Relaxed structures: Fd-3m Si(100) on P-4m2 AlInP2(112) [zincblende (110)]

6 cells of Si(100) on 2 of AlInP2(112), with [011] along [11-1]; the film is strained by +4.4% and −1.8% in the plane and −1.1% along its normal. The learned potential PET-MAD placed the film on the substrate, for up to three pairs of terminations. DFT then relaxed up to 6 Å on each side of the interface, with the rest of the substrate held and the rest of the film rigid, and the same atoms of each slab alone.

The interface (Al18H12In18P36Si102), relaxed in r2SCAN+rVV10:
186
Lattice="0 8.0216 0 -11.3126 0 0 0 0 56" pbc="T T F"
P -7.132 5.844 7.524
P -1.476 5.844 7.524
P -7.332 2.04 7.687
P -1.676 2.04 7.687
Al -6.079 3.911 8.25
Al -0.423 3.911 8.25
In -6.048 7.989 8.204
In -0.392 7.989 8.204
Al -8.498 1.945 9.748
Al -2.841 1.945 9.748
P -9.918 3.85 9.726
P -4.262 3.85 9.726
In -8.487 5.938 9.7
In -2.831 5.938 9.7
P -9.89 0.022 9.918
P -4.234 0.022 9.918
P -7.088 1.855 11.701
P -1.431 1.855 11.701
In -5.681 3.963 11.843
In -0.025 3.963 11.843
Al -5.671 7.956 11.834
Al -0.015 7.956 11.834
P -7.113 6.053 11.871
P -1.456 6.053 11.871
P -9.899 7.875 13.725
P -4.242 7.875 13.725
In -8.485 1.949 13.815
In -2.828 1.949 13.815
Al -8.485 5.96 13.815
Al -2.828 5.96 13.815
P -9.899 4.045 13.905
P -4.242 4.045 13.905
P -7.07 5.881 15.73
P -1.414 5.881 15.73
Al -5.656 3.966 15.82
Al 0 3.966 15.82
In -5.656 7.977 15.82
In 0 7.977 15.82
P -7.07 2.051 15.91
P -1.414 2.051 15.91
P -9.899 3.887 17.736
P -4.242 3.887 17.736
Al -8.485 1.972 17.826
Al -2.828 1.972 17.826
In -8.485 5.983 17.826
In -2.828 5.983 17.826
P -9.899 0.057 17.916
P -4.242 0.057 17.916
P -7.009 1.878 19.7
In -0.116 3.977 19.73
P -1.501 1.865 19.802
Al -0.046 7.992 19.821
In -5.609 3.976 19.871
P -6.988 6.091 19.881
Al -5.598 8.002 19.865
P -1.492 6.093 19.98
P -9.729 4.084 21.608
In -8.532 1.879 21.691
Al -8.494 6.074 21.693
P -9.97 7.876 21.701
P -4.349 7.903 21.928
In -2.864 1.941 21.999
P -4.238 4.079 22.019
Al -2.872 6.021 21.969
Al -0.102 4.06 23.113
P -0.944 2.005 23.726
P -1.162 6.02 23.695
P -7.25 2.13 23.844
P -7.337 5.879 23.763
Al -5.626 4.038 23.951
In -5.675 7.981 24.178
In -10.568 7.942 24.279
Si -4.701 2.214 25.679
Si -8.338 5.236 25.723
Si -4.731 5.815 25.694
Si -8.319 2.779 25.756
Si -1.025 2.787 25.828
Si -1.071 5.233 25.81
Si -10.34 5.955 26.826
Si -10.317 2.095 26.883
Si -2.852 2.082 27.111
Si -6.564 5.925 27.145
Si -2.876 5.937 27.118
Si -6.528 2.109 27.154
Si -10.328 0.001 28.175
Si -6.611 0.005 28.339
Si -2.784 0.001 28.326
Si -10.305 4.03 28.343
Si -6.528 4.019 28.535
Si -2.843 4.009 28.496
Si -8.503 0.005 29.714
Si -4.692 0.004 29.714
Si -0.868 0.003 29.691
Si -8.475 4.018 29.799
Si -0.876 4.016 29.764
Si -4.674 4.016 29.88
Si -8.452 2.01 31.068
Si -4.681 2.01 31.068
Si -0.911 2.01 31.068
Si -8.452 6.021 31.068
Si -4.681 6.021 31.068
Si -0.911 6.021 31.068
Si -10.338 2.01 32.453
Si -6.567 2.01 32.453
Si -2.796 2.01 32.453
Si -10.338 6.021 32.453
Si -6.567 6.021 32.453
Si -2.796 6.021 32.453
Si -10.338 0.005 33.754
Si -6.567 0.005 33.754
Si -2.796 0.005 33.754
Si -10.338 4.016 33.754
Si -6.567 4.016 33.754
Si -2.796 4.016 33.754
Si -8.453 0.005 35.139
Si -4.682 0.005 35.139
Si -0.911 0.005 35.139
Si -8.453 4.016 35.139
Si -4.682 4.016 35.139
Si -0.911 4.016 35.139
Si -8.452 2.01 36.441
Si -4.681 2.01 36.441
Si -0.911 2.01 36.441
Si -8.452 6.021 36.441
Si -4.681 6.021 36.441
Si -0.911 6.021 36.441
Si -10.338 2.01 37.825
Si -6.567 2.01 37.825
Si -2.796 2.01 37.825
Si -10.338 6.021 37.825
Si -6.567 6.021 37.825
Si -2.796 6.021 37.825
Si -10.338 0.005 39.127
Si -6.567 0.005 39.127
Si -2.796 0.005 39.127
Si -10.338 4.016 39.127
Si -6.567 4.016 39.127
Si -2.796 4.016 39.127
Si -8.453 0.005 40.511
Si -4.682 0.005 40.511
Si -0.911 0.005 40.511
Si -8.453 4.016 40.511
Si -4.682 4.016 40.511
Si -0.911 4.016 40.511
Si -8.452 2.01 41.813
Si -4.681 2.01 41.813
Si -0.911 2.01 41.813
Si -8.452 6.021 41.813
Si -4.681 6.021 41.813
Si -0.911 6.021 41.813
Si -10.34 2.013 43.194
Si -6.569 2.013 43.194
Si -2.798 2.013 43.194
Si -10.34 6.024 43.194
Si -6.569 6.024 43.194
Si -2.798 6.024 43.194
Si -10.314 0.009 44.493
Si -6.543 0.009 44.493
Si -2.773 0.009 44.493
Si -10.314 4.02 44.493
Si -6.543 4.02 44.493
Si -2.773 4.02 44.493
Si -8.425 0.013 45.878
Si -4.654 0.013 45.878
Si -0.883 0.013 45.878
Si -8.425 4.024 45.878
Si -4.654 4.024 45.878
Si -0.883 4.024 45.878
Si -8.739 2.018 47.109
Si -4.969 2.018 47.109
Si -1.198 2.018 47.109
Si -8.739 6.029 47.109
Si -4.969 6.029 47.109
Si -1.198 6.029 47.109
H -10.219 2.02 47.275
H -6.448 2.02 47.275
H -2.677 2.02 47.275
H -10.219 6.031 47.275
H -6.448 6.031 47.275
H -2.677 6.031 47.275
H -8.254 2.014 48.512
H -4.483 2.014 48.512
H -0.712 2.014 48.512
H -8.254 6.025 48.512
H -4.483 6.025 48.512
H -0.712 6.025 48.512

The strained slab of Fd-3m Si(100) alone (H12Si102), relaxed in r2SCAN+rVV10:
114
Lattice="0 8.0216 0 -11.3126 0 0 0 0 36" pbc="T T F"
Si -0.954 2.639 6.453
Si -4.654 2.654 6.504
Si -8.468 5.3 6.459
Si -8.464 3.041 7.21
Si -4.719 4.882 7.223
Si -0.893 4.865 7.224
Si -10.463 2.111 7.935
Si -6.473 2.104 7.94
Si -2.791 2.158 7.921
Si -10.248 5.9 7.927
Si -6.684 5.899 7.923
Si -2.803 5.925 8.023
Si -2.805 0.051 9.174
Si -10.352 8.018 9.16
Si -6.573 8.013 9.162
Si -10.354 4.003 9.426
Si -6.579 4.003 9.424
Si -2.806 3.937 9.46
Si -8.463 0.006 10.605
Si -4.692 8.019 10.614
Si -0.92 8.019 10.614
Si -8.465 4.028 10.784
Si -4.699 4.008 10.794
Si -0.917 4.009 10.798
Si -8.463 2.007 12.012
Si -4.692 2.007 12.012
Si -0.921 2.007 12.012
Si -8.463 6.018 12.012
Si -4.692 6.018 12.012
Si -0.921 6.018 12.012
Si -10.348 2.007 13.396
Si -6.577 2.007 13.396
Si -2.807 2.007 13.396
Si -10.348 6.018 13.396
Si -6.577 6.018 13.396
Si -2.807 6.018 13.396
Si -10.348 0.002 14.698
Si -6.577 0.002 14.698
Si -2.806 0.002 14.698
Si -10.348 4.013 14.698
Si -6.577 4.013 14.698
Si -2.806 4.013 14.698
Si -8.463 0.002 16.082
Si -4.692 0.002 16.082
Si -0.921 0.002 16.082
Si -8.463 4.013 16.082
Si -4.692 4.013 16.082
Si -0.921 4.013 16.082
Si -8.463 2.007 17.384
Si -4.692 2.007 17.384
Si -0.921 2.007 17.384
Si -8.463 6.018 17.384
Si -4.692 6.018 17.384
Si -0.921 6.018 17.384
Si -10.348 2.007 18.768
Si -6.577 2.007 18.768
Si -2.807 2.007 18.768
Si -10.348 6.018 18.768
Si -6.577 6.018 18.768
Si -2.807 6.018 18.768
Si -10.348 0.002 20.07
Si -6.577 0.002 20.07
Si -2.806 0.002 20.07
Si -10.348 4.013 20.07
Si -6.577 4.013 20.07
Si -2.806 4.013 20.07
Si -8.463 0.002 21.455
Si -4.692 0.002 21.455
Si -0.921 0.002 21.455
Si -8.463 4.013 21.455
Si -4.692 4.013 21.455
Si -0.921 4.013 21.455
Si -8.463 2.007 22.756
Si -4.692 2.007 22.756
Si -0.921 2.007 22.756
Si -8.463 6.018 22.756
Si -4.692 6.018 22.756
Si -0.921 6.018 22.756
Si -10.35 2.01 24.138
Si -6.579 2.01 24.138
Si -2.808 2.01 24.138
Si -10.35 6.021 24.138
Si -6.579 6.021 24.138
Si -2.808 6.021 24.138
Si -10.325 0.006 25.437
Si -6.554 0.006 25.437
Si -2.783 0.006 25.437
Si -10.325 4.017 25.437
Si -6.554 4.017 25.437
Si -2.783 4.017 25.437
Si -8.435 0.01 26.821
Si -4.664 0.01 26.821
Si -0.893 0.01 26.821
Si -8.435 4.021 26.821
Si -4.664 4.021 26.821
Si -0.893 4.021 26.821
Si -8.75 2.015 28.053
Si -4.979 2.015 28.053
Si -1.208 2.015 28.053
Si -8.75 6.026 28.053
Si -4.979 6.026 28.053
Si -1.208 6.026 28.053
H -10.229 2.017 28.219
H -6.458 2.017 28.219
H -2.688 2.017 28.219
H -10.229 6.028 28.219
H -6.458 6.028 28.219
H -2.688 6.028 28.219
H -8.264 2.011 29.456
H -4.493 2.011 29.456
H -0.722 2.011 29.456
H -8.264 6.022 29.456
H -4.493 6.022 29.456
H -0.722 6.022 29.456
